Relaxed crystal structures

CsS3 (P-1), relaxed in r2SCAN+rVV10:
{"group": "P-1", "cell": {"a": 4.595, "b": 9.152, "c": 11.562, "alpha": 85.33, "beta": 84.56, "gamma": 89.35}, "sites": [["Cs", "2i", 0.0491, 0.3297, 0.4029], ["Cs", "2i", 0.1018, 0.6958, 0.1129], ["S", "2i", 0.2004, 0.0097, 0.7079], ["S", "2i", 0.3603, 0.2129, 0.1332], ["S", "2i", 0.3595, 0.9674, 0.8709], ["S", "2i", 0.4161, 0.6075, 0.8323], ["S", "2i", 0.4702, 0.3476, 0.6468], ["S", "2i", 0.4945, 0.1364, 0.5992]]}

Cs4S5 (Cm), relaxed in r2SCAN+rVV10:
{"group": "Cm", "cell": {"a": 11.073, "b": 7.038, "c": 8.203, "beta": 90.76}, "sites": [["Cs", "2a", 0.43, 0, 0.185], ["Cs", "2a", 0.5753, 0, 0.6717], ["Cs", "2a", 0.9078, 0, 0.8939], ["Cs", "2a", 0.1351, 0, 0.4125], ["S", "2a", 0.2136, 0, 0.8823], ["S", "4b", 0.1689, 0.237, 0.0204], ["S", "4b", 0.852, 0.1507, 0.5025]]}

Cs4S7 (P1), relaxed in r2SCAN+rVV10:
{"group": "P1", "cell": {"a": 6.787, "b": 6.79, "c": 8.347, "alpha": 94.91, "beta": 92.71, "gamma": 75.65}, "sites": [["Cs", "1a", 0.43, 0.43, 0.175], ["Cs", "1a", 0.5281, 0.4937, 0.7355], ["Cs", "1a", 0.8815, 0.8745, 0.8612], ["Cs", "1a", 0.1131, 0.077, 0.3742], ["S", "1a", 0.1876, 0.1977, 0.857], ["S", "1a", 0.9571, 0.3651, 0.0068], ["S", "1a", 0.3628, 0.9633, -0.0128], ["S", "1a", 0.6128, 0.0872, 0.48], ["S", "1a", 0.1156, 0.5927, 0.5121], ["S", "1a", 0.691, 0.8413, 0.3135], ["S", "1a", 0.8246, 0.5896, 0.4369]]}

CsS2 (Cm), relaxed in r2SCAN+rVV10:
{"group": "Cm", "cell": {"a": 10.623, "b": 8.478, "c": 8.833, "beta": 92.52}, "sites": [["Cs", "2a", 0, 0, 0], ["Cs", "2a", 0.1437, 0, 0.4185], ["Cs", "2a", 0.4592, 0, 0.1953], ["Cs", "2a", 0.6782, 0, 0.6593], ["S", "2a", 0.2909, 0, 0.7963], ["S", "2a", 0.7725, 0, 0.2545], ["S", "4b", 0.2341, 0.301, 0.1201], ["S", "4b", 0.4005, 0.1982, 0.7588], ["S", "4b", 0.4084, 0.2438, 0.5325]]}

Cs6S11 (Cm), relaxed in r2SCAN+rVV10:
{"group": "Cm", "cell": {"a": 10.729, "b": 8.214, "c": 12.924, "beta": 98.48}, "sites": [["Cs", "2a", 0.178, 0, 0.287], ["Cs", "2a", 0.6912, 0, 0.4641], ["Cs", "2a", 0.0605, 0, 0.7011], ["Cs", "2a", 0.5389, 0, 0.837], ["Cs", "2a", 0.2443, 0, 0.9903], ["Cs", "2a", 0.8139, 0, 0.1517], ["S", "4b", 0.4336, 0.2575, 0.3786], ["S", "4b", 0.4264, 0.2073, 0.5321], ["S", "2a", 0.3194, 0, 0.5495], ["S", "4b", 0.8044, 0.2043, 0.7841], ["S", "2a", 0.8566, 0, 0.8763], ["S", "4b", 0.5291, 0.2057, 0.0868], ["S", "2a", 0.507, 0, 0.1782]]}

Cs3S5 (P1), relaxed in r2SCAN+rVV10:
{"group": "P1", "cell": {"a": 6.667, "b": 6.745, "c": 12.585, "alpha": 97.71, "beta": 97.43, "gamma": 72.31}, "sites": [["Cs", "1a", 0.681, 0.681, 0.8545], ["Cs", "1a", 0.2253, 0.188, 0.0651], ["Cs", "1a", 0.5458, 0.5736, 0.2291], ["Cs", "1a", 0.0361, 0.0519, 0.3969], ["Cs", "1a", 0.7523, 0.7329, 0.5426], ["Cs", "1a", 0.3033, 0.3227, 0.724], ["S", "1a", 0.6854, 0.1955, -0.0495], ["S", "1a", 0.7773, 0.0908, 0.0994], ["S", "1a", 0.9384, 0.7686, 0.0938], ["S", "1a", 0.184, 0.6843, -0.0023], ["S", "1a", 0.1032, 0.5158, 0.3302], ["S", "1a", 0.3622, 0.359, 0.4296], ["S", "1a", 0.5111, 0.086, 0.3367], ["S", "1a", 0.8155, 0.2307, 0.6519], ["S", "1a", 0.0174, -0.0055, 0.7406], ["S", "1a", 0.2528, 0.8165, 0.643]]}

CsS2 (P1), relaxed in r2SCAN+rVV10:
{"group": "P1", "cell": {"a": 6.846, "b": 6.656, "c": 8.891, "alpha": 87.71, "beta": 88.71, "gamma": 75.14}, "sites": [["Cs", "1a", 0.299, 0.229, 0.113], ["Cs", "1a", 0.5674, 0.62, 0.3123], ["Cs", "1a", 0.0755, 0.0165, 0.5966], ["Cs", "1a", 0.7074, 0.6561, 0.7396], ["S", "1a", 0.6812, 0.1595, 0.8546], ["S", "1a", 0.7937, 0.2421, 0.0439], ["S", "1a", 0.8899, 0.9628, 0.1884], ["S", "1a", 1.0084, 0.7372, 1.0414], ["S", "1a", 0.2887, 0.7456, -0.0367], ["S", "1a", 0.1009, 0.5199, 0.4452], ["S", "1a", 0.3354, 0.3818, 0.592], ["S", "1a", 0.5339, 0.1385, 0.4804]]}

Cs6S11 (P1), relaxed in r2SCAN+rVV10:
{"group": "P1", "cell": {"a": 6.702, "b": 6.647, "c": 13.272, "alpha": 92.5, "beta": 93.29, "gamma": 73.92}, "sites": [["Cs", "1a", 0.308, 0.236, 0.078], ["Cs", "1a", 0.6064, 0.648, 0.2143], ["Cs", "1a", 0.0989, 0.0998, 0.3846], ["Cs", "1a", 0.7738, 0.7707, 0.5123], ["Cs", "1a", 0.3202, 0.336, 0.6885], ["Cs", "1a", 0.6968, 0.6667, 0.8121], ["S", "1a", 0.6547, 0.1744, 0.8918], ["S", "1a", 0.7895, 0.2674, 0.0176], ["S", "1a", 0.8883, 1.0006, 0.1163], ["S", "1a", 0.0072, 0.7489, 0.0242], ["S", "1a", 0.2972, 0.7262, 0.9786], ["S", "1a", 0.1445, 0.5798, 0.3085], ["S", "1a", 0.3985, 0.4319, 0.4028], ["S", "1a", 0.5735, 0.1759, 0.3198], ["S", "1a", 0.2684, 0.8426, 0.6141], ["S", "1a", 0.0203, 1.0094, 0.7004], ["S", "1a", 0.836, 0.2527, 0.6128]]}

Cs3S5 (P1), relaxed in r2SCAN+rVV10:
{"group": "P1", "cell": {"a": 6.656, "b": 6.675, "c": 12.904, "alpha": 98.43, "beta": 96.36, "gamma": 73.56}, "sites": [["Cs", "1a", 0.441, 0.439, 0.117], ["Cs", "1a", 0.15, 0.0868, 0.251], ["Cs", "1a", 0.5882, 0.5357, 0.5044], ["Cs", "1a", 0.9537, 0.9335, 0.5743], ["Cs", "1a", 0.511, 0.4771, 0.8098], ["Cs", "1a", 0.878, 0.8525, 0.9192], ["S", "1a", 0.9426, 0.3588, 0.0123], ["S", "1a", 0.176, 0.179, 0.9146], ["S", "1a", 0.3687, 0.9444, 1.0004], ["S", "1a", 0.6511, 0.1227, 0.3253], ["S", "1a", 0.7174, 0.8551, 0.2195], ["S", "1a", 0.8591, 0.608, 0.3043], ["S", "1a", 0.1635, 0.6074, 0.3507], ["S", "1a", 0.0336, 0.4381, 0.6813], ["S", "1a", 0.2823, 0.2392, 0.5984], ["S", "1a", 0.4558, -0.0043, 0.6838]]}

Cs8S11 (Pm), relaxed in r2SCAN+rVV10:
{"group": "Pm", "cell": {"a": 10.722, "b": 7.376, "c": 8.293, "beta": 91.07}, "sites": [["Cs", "1a", 0.43, 0, 0.175], ["Cs", "1a", 0.5477, 0, 0.6822], ["Cs", "1a", 0.8925, 0, 0.8609], ["Cs", "1a", 0.0865, 0, 0.3558], ["Cs", "1b", 0.9248, 0.5, 0.1759], ["Cs", "1b", 0.0478, 0.5, 0.6597], ["Cs", "1b", 0.395, 0.5, 0.8721], ["Cs", "1b", 0.6019, 0.5, 0.395], ["S", "1a", 0.2049, 0, 0.861], ["S", "2c", 0.16, 0.2285, -0.0035], ["S", "2c", 0.8073, 0.1441, 0.4825], ["S", "1b", 0.7075, 0.5, 0.8671], ["S", "2c", 0.664, 0.2755, 0.0074], ["S", "1b", 0.2811, 0.5, 0.3587], ["S", "2c", 0.3214, 0.2739, 0.5011]]}
